Relaxed structures: WSe2 on In2Se3-tet

In the stack, the two sheets are strained by up to about 3% to share a cell.

The stack (In18Se53W13), relaxed in r2SCAN+rVV10:
84
Lattice="12.007 0 0 -6.0035 10.3984 0 0 0 27.6012" pbc="T T F"
Se 0 0 6.981
Se 4.002 0 6.983
Se 8.005 0 6.983
Se -2.001 3.466 6.983
Se 2.001 3.466 6.983
Se 6.003 3.466 6.984
Se -4.002 6.932 6.983
Se 0 6.932 6.981
Se 4.002 6.933 6.983
In 2 1.155 8.311
In 6.003 1.154 8.311
In 10.007 1.154 8.311
In 0 4.624 8.309
In 4.001 4.622 8.31
In 8.006 4.622 8.311
In -1.999 8.086 8.309
In 1.999 8.087 8.309
In 6.004 8.089 8.31
Se 0.001 2.312 9.998
Se 4.005 2.309 9.997
Se 8.005 2.312 9.997
Se -2.002 5.777 9.996
Se 2.001 5.777 9.996
Se 6.002 5.776 9.997
Se -4.002 9.242 9.999
Se 0 9.242 9.996
Se 4.002 9.245 9.998
In 0 2.307 12.507
In 4.005 2.309 12.507
In 8.004 2.312 12.506
In -2.007 5.773 12.505
In 2.005 5.775 12.504
In 6.007 5.776 12.506
In -4.005 9.243 12.509
In -0.003 9.248 12.505
In 4.004 9.248 12.507
Se -0.004 6.929 13.748
Se 0.002 0.002 13.772
Se 8 0.005 13.763
Se 2.009 3.462 13.76
Se 6.006 3.467 13.77
Se 10.007 3.461 13.766
Se 4.006 6.94 13.757
Se 8.001 6.931 13.769
Se -2.006 10.396 13.769
Se 2.156 0.705 17.267
Se 10.93 1.505 17.269
Se 7.701 2.302 17.269
Se 4.46 3.102 17.272
Se 1.226 3.909 17.285
Se -1.998 4.712 17.279
Se 6.773 5.501 17.27
Se 3.537 6.295 17.289
Se 0.314 7.104 17.296
Se -2.916 7.906 17.274
Se 5.851 8.697 17.269
Se 2.623 9.493 17.282
Se -0.606 10.3 17.275
W 0.31 0.169 18.926
W 9.085 0.969 18.931
W 5.852 1.77 18.929
W 2.616 2.569 18.932
W -0.617 3.37 18.936
W 8.16 4.17 18.93
W 4.928 4.966 18.935
W 1.694 5.768 18.949
W -1.537 6.573 18.941
W 7.238 7.369 18.928
W 4.008 8.166 18.938
W 0.775 8.97 18.943
W -2.46 9.772 18.93
Se 2.156 0.703 20.587
Se 10.932 1.5 20.589
Se 7.699 2.301 20.588
Se 4.465 3.1 20.59
Se 1.23 3.898 20.597
Se -2.001 4.703 20.593
Se 6.776 5.504 20.589
Se 3.546 6.301 20.599
Se 0.309 7.105 20.603
Se -2.925 7.907 20.591
Se 5.856 8.702 20.589
Se 2.623 9.503 20.595
Se -0.615 10.306 20.592
